Relaxed structures: Fm-3m LaSe(100) on P63/mmc Ru(10-10)

3 cells of LaSe(100) on 5 of Ru(10-10), with [011] along [0001]; the film is strained by +4.6% and −0.8% in the plane and −0.5% along its normal. The learned potential PET-MAD placed the film on the substrate, for up to three pairs of terminations. DFT then relaxed up to 6 Å on each side of the interface, with the rest of the substrate held and the rest of the film rigid, and the same atoms of each slab alone.

The strained slab of Fm-3m LaSe(100) alone (12 La and 12 Se atoms), relaxed in r2SCAN+rVV10:
24
Lattice="0 4.2669 0 -13.4958 0 0 0 0 22.4" pbc="T T F"
Se -12.59 1.075 6.538
Se -8.092 1.075 6.538
Se -3.593 1.075 6.538
La -10.341 3.208 6.842
La -5.843 3.208 6.843
La -1.343 3.208 6.843
La -12.592 1.073 9.687
La -8.09 1.074 9.688
La -3.594 1.073 9.687
Se -10.341 3.207 9.718
Se -5.843 3.207 9.719
Se -1.345 3.207 9.718
Se -12.592 1.073 12.684
Se -8.094 1.073 12.684
Se -3.595 1.073 12.684
La -10.342 3.205 12.716
La -5.843 3.205 12.716
La -1.344 3.205 12.716
La -12.592 1.074 15.566
La -8.094 1.074 15.566
La -3.595 1.074 15.566
Se -10.342 3.208 15.84
Se -5.844 3.208 15.84
Se -1.345 3.208 15.84
